Relaxed surfaces of LiC (Immm)

Miller indices refer to the conventional cell with roughly a = 3.6 Å, b = 4.8 Å, c = 5.3 Å. A slab's termination, or an adsorbate's site, needn't be the most stable one. Unless it was free, the lattice is the bulk crystal's, which may come from another functional.

A (101) slab (10 C and 10 Li atoms), relaxed in r2SCAN+rVV10:
20
Lattice="4.0169 0 0 -1.1328 3.8539 0 0 0 27.4002" pbc="T T F"
Li 0.555 2.591 7.21
C 0.371 0.502 7.724
C 2.507 3.356 7.724
Li 2.302 1.283 8.439
Li -1.012 3.763 10.002
C 2.037 0.701 10.716
C 2.786 1.702 10.716
Li 0.682 2.496 11.43
Li 2.535 1.109 12.987
C 0.432 1.902 13.7
C 1.181 2.903 13.7
Li -0.923 3.697 14.413
Li 0.931 2.31 15.97
C 0.708 0.25 16.684
C 2.844 3.104 16.684
Li 2.624 1.042 17.399
Li -0.69 3.522 18.961
C 2.374 0.449 19.676
C 3.123 1.45 19.676
Li 1.058 2.214 20.19

A (011) slab (8 C and 8 Li atoms), relaxed in r2SCAN+rVV10:
16
Lattice="3.5912 0 0 1.7956 3.5932 0 0 0 26.6499" pbc="T T F"
Li 1.796 2.17 7.151
C 1.796 0.094 7.543
C 3.591 2.784 8.407
Li 3.591 0.67 8.899
Li 3.591 2.56 10.599
C 3.591 0.419 11.074
C 1.796 3.174 12.001
Li 1.796 1.035 12.472
Li 1.796 2.927 14.178
C 1.796 0.788 14.649
C 3.591 3.543 15.576
Li 3.591 1.402 16.051
Li 3.591 3.292 17.751
C 3.591 1.178 18.243
C 3.591 0.275 19.107
Li 1.796 1.792 19.499

A (112) slab (14 C and 14 Li atoms), relaxed in r2SCAN+rVV10:
28
Lattice="4.0169 0 0 -1.2788 5.8678 0 0 0 26.3086" pbc="T T F"
C 3.601 0.42 7.169
Li 1.733 1.35 7.287
Li 1.056 4.545 7.435
C -0.869 5.414 7.51
C 1.268 2.977 8.902
Li -0.681 4.018 9.177
Li -0.131 1.077 9.289
C 1.956 2.137 9.52
C -1.186 5.527 10.949
Li 2.198 0.712 11.159
Li 1.486 3.623 11.242
C -0.428 4.662 11.44
C 1.704 2.207 12.901
Li -0.21 3.252 13.108
Li 0.349 0.299 13.2
C 2.451 1.343 13.408
C -0.712 4.756 14.869
Li 1.957 2.838 15.15
Li 1.391 5.795 15.067
C 0.046 3.891 15.359
C 2.2 1.413 16.788
Li 0.269 2.474 17.02
Li -0.459 5.401 17.132
C 2.887 0.573 17.407
C -0.271 4.004 18.798
Li 1.82 4.874 18.874
Li 2.422 2.201 19.022
C 0.555 3.131 19.14

A (312) slab (20 C and 20 Li atoms), relaxed in r2SCAN+rVV10:
40
Lattice="4.0169 0 0 -1.7932 10.7801 0 0 0 23.9225" pbc="T T F"
Li -0.095 9.822 6.479
C 1.812 10.464 6.873
C 0.394 0.523 7.329
Li 0.551 2.662 7.392
C 2.499 3.254 8.09
Li 2.302 1.082 8.228
C 3.262 4.198 8.382
Li -0.578 6.317 8.513
C 1.367 6.93 9.147
Li 1.174 4.739 9.284
Li 2.337 10.052 9.262
C 2.143 7.873 9.412
C 0.251 10.625 10.211
Li 0.028 8.464 10.325
Li 3.006 2.989 10.403
C 2.784 0.812 10.496
C 0.906 3.551 11.3
Li 0.681 1.369 11.406
Li 1.871 6.696 11.444
C 1.654 4.514 11.575
C -0.229 7.26 12.348
Li -0.447 5.078 12.478
Li 0.744 10.404 12.516
C 0.519 8.223 12.623
C 0.434 0.182 13.426
Li 2.435 8.784 13.52
Li 1.397 3.31 13.597
C 1.174 1.148 13.712
C 3.299 3.9 14.511
Li 0.251 7.034 14.638
Li 3.104 1.722 14.66
C 0.058 4.844 14.775
Li 2.003 5.456 15.409
C 2.18 7.575 15.541
Li -0.878 10.691 15.695
C -1.074 8.52 15.832
Li 0.873 9.112 16.53
C 2.823 0.47 16.594
C 3.629 1.31 17.049
Li 1.52 1.952 17.443
